Relaxed structures from a DFT study of one Co atom on free-standing graphene with a divacancy whose 4 rim atoms each carry one H

They can include metastable forms and reference structures, such as a clean host or a free molecule. Learned potentials proposed many of the starting structures, and made any amorphous part.

A slab (C70CoH4, net moment 1 μB), relaxed in r2SCAN+rVV10:
75
Lattice="14.7285 0 0 -7.3642 12.7552 0 0 0 14" pbc="T T F"
H -6.728 11.938 5.798
H 13.712 0.168 5.907
C 6.759 10.241 6.133
C 7.98 10.898 6.075
C 5.498 10.965 6.162
C 5.476 12.374 6.219
C 6.745 8.84 6.348
C 4.273 10.262 6.342
C 5.516 8.143 6.441
C 4.281 8.851 6.433
C -5.537 10.28 6.413
C 11.654 0.364 6.505
C 7.976 8.147 6.454
C 9.2 8.86 6.5
C 1.826 10.284 6.547
C 3.054 10.987 6.455
C 3.056 12.41 6.524
C 9.2 0.365 6.628
C 6.753 6.029 6.598
C 9.208 6.029 6.639
C 5.521 6.737 6.565
C 7.978 6.732 6.561
C -4.302 8.161 6.612
C 3.058 8.156 6.551
C -3.083 8.878 6.634
C 1.83 8.87 6.577
C 0.601 10.997 6.621
C 0.606 12.413 6.648
C 6.748 0.369 6.702
C 6.756 1.786 6.724
C 9.214 1.78 6.67
C 11.679 1.778 6.742
C 7.986 2.49 6.695
C 10.452 2.484 6.721
C 5.529 3.91 6.745
C 7.984 3.907 6.69
C 10.442 3.908 6.741
C 6.757 4.614 6.678
C 9.213 4.613 6.691
C -3.071 6.04 6.71
C 4.293 6.036 6.658
C 3.066 6.744 6.651
C 10.431 6.743 6.654
C -1.847 6.754 6.717
C 0.607 6.753 6.731
C -1.854 8.171 6.669
C 0.602 8.168 6.654
C -0.625 8.876 6.661
C -3.097 10.304 6.666
C -0.629 10.295 6.661
C -4.322 11.011 6.663
C -1.856 11.006 6.702
C -1.846 12.42 6.73
C 4.297 0.377 6.836
C 5.531 2.498 6.785
C 4.299 4.623 6.76
C 11.662 4.624 6.757
C 1.839 6.044 6.751
C -0.617 6.051 6.781
C 4.301 1.793 6.881
C -1.838 3.925 6.867
C 3.077 3.925 6.879
C -0.612 4.635 6.893
C 1.847 4.638 6.877
C -4.304 12.431 6.912
C 3.083 2.512 6.982
C 12.901 2.508 6.974
C 0.621 3.94 6.989
C 1.917 0.417 7.246
C 1.873 1.805 7.206
C 0.616 2.542 7.222
C -0.609 1.898 7.302
H -6.338 12.632 7.519
H 14.115 0.865 7.616
Co 5.338 11.852 8.202

A slab (C70CoH4, net moment 1 μB), relaxed in r2SCAN+rVV10:
75
Lattice="14.7285 0 0 -7.3642 12.7552 0 0 0 14" pbc="T T F"
H 13.69 0.157 6.007
H -6.71 11.935 6.012
C 6.737 10.22 6.228
C 5.481 10.945 6.226
C 4.273 8.832 6.45
C 6.739 8.809 6.392
C 4.258 10.241 6.389
C 7.951 10.928 6.399
C 5.487 12.35 6.394
C 5.511 8.117 6.451
C 7.974 8.133 6.541
C 3.055 10.973 6.537
C 6.754 6.013 6.639
C 5.52 6.714 6.583
C 7.98 6.719 6.63
C 3.053 8.138 6.582
C 1.829 8.856 6.638
C 9.2 8.856 6.648
C 1.827 10.271 6.628
C 3.068 12.396 6.643
C 11.663 0.343 6.655
C 9.209 0.35 6.744
C 6.76 4.599 6.736
C 4.292 6.017 6.685
C 9.21 6.015 6.728
C 3.064 6.726 6.685
C -4.303 8.151 6.749
C 0.601 8.154 6.735
C -5.536 10.273 6.662
C 0.603 10.985 6.727
C 6.753 0.355 6.821
C 6.761 1.774 6.826
C 9.22 1.764 6.787
C 7.991 2.476 6.794
C 10.457 2.465 6.843
C 5.533 3.897 6.808
C 7.987 3.892 6.772
C 10.445 3.892 6.847
C 4.302 4.61 6.811
C 9.217 4.598 6.781
C -3.07 6.027 6.819
C 1.84 6.031 6.809
C -1.846 6.743 6.826
C 0.608 6.741 6.806
C 10.431 6.731 6.761
C -1.852 8.159 6.796
C -3.084 8.868 6.792
C -0.625 8.864 6.773
C -3.095 10.29 6.849
C -0.628 10.283 6.783
C 0.612 12.4 6.76
C 11.685 1.754 6.881
C 5.537 2.487 6.876
C 11.664 4.611 6.865
C -0.616 6.039 6.874
C -4.325 10.997 6.888
C -1.853 10.992 6.852
C -1.84 12.408 6.87
C 4.305 0.369 6.983
C 4.308 1.785 6.995
C -1.834 3.913 6.977
C 3.081 3.918 6.954
C -0.609 4.624 6.991
C 1.851 4.628 6.953
C 3.092 2.51 7.091
C 12.907 2.496 7.098
C 0.626 3.933 7.088
C -4.293 12.427 7.105
C 1.886 1.814 7.344
C 0.626 2.542 7.341
C 1.94 0.43 7.427
C -0.599 1.895 7.422
H 14.115 0.867 7.747
H -6.308 12.659 7.753
Co 6.565 11.376 7.993

A slab (C70CoH4, net moment 3 μB), relaxed in r2SCAN+rVV10:
75
Lattice="14.7285 0 0 -7.3642 12.7552 0 0 0 14" pbc="T T F"
H 7.887 11.682 5.81
H 13.656 0.082 6.299
H 1.096 0.357 6.303
C 7.937 10.87 6.516
C 5.415 12.322 6.647
C -5.532 10.232 6.759
C 6.705 10.199 6.755
C 5.466 10.932 6.778
C -4.298 10.997 6.876
C 11.657 0.325 7.003
C 9.204 8.82 7.011
C -4.301 12.441 7.045
C 1.846 0.475 7.066
C -4.296 8.136 7.127
C 7.976 8.126 7.099
C 6.73 8.829 7.051
C -3.072 8.862 7.128
C 4.267 10.245 7.079
C -3.072 10.281 7.07
C 11.686 1.751 7.222
C 10.437 6.723 7.234
C 5.511 8.132 7.239
C 4.283 8.842 7.241
C -1.852 10.988 7.205
C 3.053 10.97 7.166
C 3.059 12.385 7.158
C 9.206 0.345 7.275
C 4.301 0.367 7.312
C 6.751 0.355 7.348
C 9.218 1.762 7.296
C 10.461 2.461 7.283
C 10.449 3.885 7.324
C 9.22 4.593 7.339
C 11.671 4.603 7.322
C -3.063 6.02 7.293
C 9.213 6.012 7.28
C -1.843 6.74 7.321
C 7.983 6.718 7.258
C -1.849 8.157 7.251
C -0.622 8.864 7.292
C 1.831 8.858 7.343
C -0.626 10.278 7.27
C 1.826 10.27 7.277
C 0.604 10.983 7.294
C -1.845 12.408 7.289
C 0.612 12.399 7.31
C 6.761 1.769 7.404
C 7.995 2.473 7.372
C 12.915 2.475 7.411
C -1.829 3.902 7.388
C 7.991 3.89 7.389
C 6.763 4.602 7.441
C -0.617 6.041 7.424
C 6.757 6.017 7.372
C 0.611 6.745 7.444
C 5.526 6.728 7.385
C 3.061 8.149 7.372
C 0.605 8.157 7.37
C 1.871 1.835 7.505
C 4.309 1.777 7.468
C 5.536 2.481 7.482
C 5.536 3.9 7.518
C -0.611 4.625 7.473
C 1.843 6.045 7.515
C 4.302 6.032 7.496
C 3.071 6.742 7.478
C -0.583 1.852 7.643
C 0.631 2.533 7.597
C 3.087 2.509 7.583
C 0.626 3.942 7.554
C 3.084 3.926 7.623
C 1.854 4.636 7.577
C 4.31 4.619 7.568
H 14.179 0.803 7.891
Co -5.854 11.624 8.19

A slab (C70CoH4, net moment 3 μB), relaxed in r2SCAN+rVV10:
75
Lattice="14.7285 0 0 -7.3642 12.7552 0 0 0 14" pbc="T T F"
H 7.995 11.556 5.765
H 6.085 12.601 5.815
H -0.235 1.419 5.962
Co 0.053 0.028 6.743
C 7.916 10.897 6.728
C 5.495 12.295 6.775
C 6.692 10.173 6.884
C 5.463 10.881 6.905
C 11.675 0.32 6.979
C -0.495 1.838 7.066
C 11.703 1.753 7.059
C 12.938 2.477 7.141
C -5.563 10.269 7.055
C 9.21 0.345 7.247
C 10.465 2.461 7.195
C 7.966 8.122 7.236
C 6.723 8.805 7.17
C 9.183 8.853 7.211
C 4.258 10.224 7.168
C -4.342 11.003 7.207
C 3.049 10.966 7.224
C 3.074 12.386 7.154
C 9.224 1.761 7.251
C 10.451 3.88 7.29
C 9.218 4.59 7.35
C 11.672 4.597 7.347
C -4.313 8.15 7.317
C 4.273 8.826 7.349
C -3.092 8.87 7.333
C -3.104 10.29 7.296
C -1.871 10.992 7.347
C -4.341 12.421 7.339
C 0.609 12.4 7.318
C 4.268 0.363 7.395
C 6.741 0.355 7.36
C 6.757 1.769 7.402
C 7.993 2.47 7.352
C -1.822 3.889 7.353
C 7.99 3.886 7.388
C -3.069 6.021 7.395
C 6.751 6.01 7.442
C 9.209 6.009 7.359
C 7.978 6.714 7.353
C 10.428 6.729 7.359
C 5.502 8.119 7.35
C -1.862 8.163 7.417
C -0.635 8.87 7.444
C -0.638 10.283 7.389
C 1.823 10.274 7.358
C 0.595 10.986 7.358
C -1.863 12.408 7.355
C 1.801 0.428 7.475
C 4.299 1.783 7.516
C 5.529 2.479 7.501
C 0.656 2.566 7.495
C 5.531 3.897 7.544
C -0.615 4.63 7.513
C 6.759 4.596 7.471
C -0.625 6.04 7.535
C -1.854 6.745 7.45
C 5.52 6.717 7.483
C 3.051 8.145 7.496
C 0.596 8.162 7.517
C 1.824 8.861 7.468
C 1.865 1.855 7.562
C 3.088 2.521 7.6
C 0.624 3.952 7.625
C 4.308 4.618 7.622
C 4.296 6.028 7.594
C 3.064 6.74 7.608
C 0.602 6.75 7.593
C 3.08 3.932 7.663
C 1.851 4.644 7.699
C 1.836 6.05 7.661
H -6.287 12.739 8.235

A slab (C70CoH4, net moment 2 μB), relaxed in r2SCAN+rVV10:
75
Lattice="14.7285 0 0 -7.3642 12.7552 0 0 0 14" pbc="T T F"
H 13.514 0.096 5.702
H -6.674 11.748 5.696
C 6.719 10.212 6.478
C 5.483 10.925 6.478
C 7.951 10.947 6.461
C 5.503 12.36 6.463
C 6.732 8.826 6.701
C 4.276 10.244 6.701
C 11.674 0.343 6.792
C 5.509 8.127 6.821
C 7.975 8.135 6.805
C 4.282 8.835 6.821
C -5.541 10.283 6.79
C 3.056 10.975 6.806
C 5.521 6.721 6.949
C 7.982 6.726 6.915
C 3.059 8.143 6.949
C 9.197 8.859 6.856
C 1.833 10.276 6.914
C 3.072 12.395 6.856
C 9.21 0.349 6.969
C 11.692 1.746 7.008
C 9.221 1.765 7.003
C 7.99 2.477 7.038
C 10.457 2.463 7.027
C 7.99 3.891 7.035
C 6.759 4.604 7.039
C 9.219 4.597 7.026
C 4.297 6.024 7.048
C 6.753 6.016 6.963
C 9.214 6.017 6.984
C 3.067 6.734 7.049
C 10.433 6.729 7.002
C -4.304 8.151 6.97
C -1.851 8.159 7.04
C 0.606 8.156 7.041
C -3.084 8.869 7.003
C -0.626 8.866 7.036
C 1.832 8.857 6.964
C -3.097 10.289 7.025
C -0.63 10.283 7.025
C -4.335 11 7.005
C 0.602 10.989 6.982
C 0.609 12.401 6.999
C 6.742 0.357 7.053
C 6.756 1.773 7.075
C 5.532 2.484 7.143
C 5.533 3.901 7.114
C 10.449 3.885 7.054
C 4.305 4.616 7.138
C 11.675 4.597 7.078
C -3.064 6.018 7.057
C -0.616 6.034 7.147
C 1.843 6.037 7.139
C -1.844 6.739 7.078
C 0.61 6.743 7.116
C -1.861 10.993 7.052
C -1.858 12.41 7.074
C 4.274 0.367 7.161
C 4.302 1.782 7.225
C 12.926 2.457 7.201
C -1.821 3.886 7.165
C -0.609 4.618 7.229
C -4.337 12.424 7.197
C 3.088 2.51 7.331
C 0.628 3.93 7.333
C 3.082 3.923 7.25
C 1.855 4.631 7.251
Co 7.288 12.622 7.281
C 1.835 0.409 7.471
C -0.565 1.795 7.475
C 1.876 1.824 7.497
C 0.641 2.537 7.498
H 14.052 0.943 8.304
H -6.209 12.641 8.303

A slab (C70CoH4, net moment 3 μB), relaxed in r2SCAN+rVV10:
75
Lattice="14.7285 0 0 -7.3642 12.7552 0 0 0 14" pbc="T T F"
H 13.551 0.113 5.739
H -6.678 11.793 5.739
C 6.715 10.21 6.423
C 5.483 10.921 6.422
C 7.942 10.946 6.466
C 5.507 12.352 6.465
C 6.731 8.82 6.599
C 4.271 10.24 6.598
C 5.506 8.122 6.692
C 7.974 8.134 6.719
C 4.279 8.83 6.691
C 3.055 10.974 6.717
C 11.677 0.34 6.758
C 6.754 6.015 6.85
C 5.522 6.717 6.82
C 7.983 6.724 6.817
C 3.055 8.141 6.819
C 1.831 8.857 6.849
C 9.196 8.86 6.794
C -5.545 10.284 6.759
C 1.83 10.276 6.816
C 3.073 12.395 6.793
C 9.211 0.349 6.902
C 9.223 1.765 6.939
C 7.991 3.891 6.948
C 6.76 4.602 6.936
C 9.221 4.596 6.945
C 4.296 6.023 6.923
C 9.214 6.016 6.899
C 3.067 6.733 6.923
C 10.434 6.73 6.927
C -4.305 8.152 6.903
C 0.604 8.156 6.936
C -3.084 8.871 6.94
C -0.627 8.867 6.948
C -0.631 10.285 6.944
C 0.602 10.988 6.898
C 0.61 12.402 6.925
C 6.744 0.357 6.983
C 11.695 1.747 6.968
C 6.758 1.774 6.999
C 7.992 2.477 6.963
C 10.46 2.464 6.969
C 5.534 3.902 7.015
C 10.45 3.886 6.987
C 4.308 4.617 7.032
C 11.676 4.599 7.012
C -3.064 6.02 6.985
C 1.843 6.04 7.032
C -1.845 6.74 7
C 0.61 6.744 7.015
C -1.853 8.161 6.963
C -3.098 10.291 6.97
C -4.336 11.003 6.968
C -1.861 10.994 6.986
C -1.857 12.412 7.011
C 4.278 0.37 7.104
C 5.535 2.485 7.062
C -1.82 3.89 7.105
C -0.616 6.036 7.062
C 4.306 1.786 7.159
C 12.929 2.46 7.155
C 3.085 3.929 7.166
C -0.607 4.623 7.16
C 1.858 4.637 7.167
C -4.335 12.428 7.155
Co 7.298 12.643 7.237
C 3.094 2.518 7.27
C 0.632 3.939 7.271
C 1.842 0.421 7.424
C -0.557 1.806 7.424
C 1.882 1.839 7.446
C 0.65 2.551 7.446
H 14.057 0.965 8.261
H -6.194 12.657 8.261

A slab (C70CoH4, net moment 1 μB), relaxed in r2SCAN+rVV10:
75
Lattice="14.7285 0 0 -7.3642 12.7552 0 0 0 14" pbc="T T F"
H -6.722 11.875 5.478
H 13.73 0.104 5.655
C 6.761 10.194 5.849
C 7.985 10.84 5.769
C 5.503 10.926 5.873
C 5.462 12.313 5.868
C 5.523 8.088 6.144
C 7.981 8.091 6.139
C 4.292 8.799 6.145
C 6.751 8.789 6.056
C -5.529 10.219 6.092
C 4.288 10.214 6.062
C 11.67 0.29 6.16
C 5.528 6.68 6.242
C 7.984 6.673 6.225
C 9.207 8.8 6.179
C 1.837 10.224 6.242
C 3.068 10.93 6.158
C 3.07 12.345 6.206
C 6.758 0.308 6.344
C 9.211 0.303 6.284
C 9.219 1.718 6.298
C 7.993 2.428 6.319
C 10.456 2.422 6.342
C 7.988 3.846 6.316
C 6.763 4.554 6.315
C 9.215 4.553 6.323
C 4.301 5.976 6.328
C 6.76 5.97 6.256
C 9.212 5.969 6.289
C 3.075 6.685 6.341
C 10.438 6.682 6.317
C -4.294 8.1 6.284
C 3.07 8.1 6.255
C -3.074 8.816 6.306
C 1.84 8.812 6.279
C -3.086 10.242 6.33
C -0.618 10.234 6.338
C -4.311 10.948 6.326
C 0.612 10.936 6.299
C 0.617 12.353 6.306
C 6.763 1.725 6.353
C 11.684 1.714 6.381
C 5.538 2.437 6.414
C 5.536 3.849 6.38
C 10.443 3.845 6.368
C 4.308 4.562 6.408
C 11.659 4.562 6.407
C -3.066 5.98 6.38
C 1.848 5.981 6.442
C -1.839 6.695 6.414
C 0.614 6.693 6.438
C -1.845 8.11 6.356
C 0.611 8.108 6.355
C -0.615 8.816 6.352
C -1.845 10.943 6.364
C -1.836 12.358 6.378
C 4.307 0.314 6.479
C 4.309 1.731 6.514
C -1.849 3.855 6.547
C 3.087 3.861 6.525
C 1.861 4.575 6.543
C -0.61 5.997 6.507
C 3.093 2.448 6.619
C 12.882 2.438 6.648
C -0.61 4.576 6.64
C -4.291 12.366 6.569
C 0.636 3.864 6.659
C 1.93 0.349 6.91
C 1.887 1.734 6.857
C 0.636 2.462 6.908
C -0.63 1.85 7.159
H -6.326 12.571 7.19
H 14.072 0.819 7.472
Co -0.537 3.366 8.521
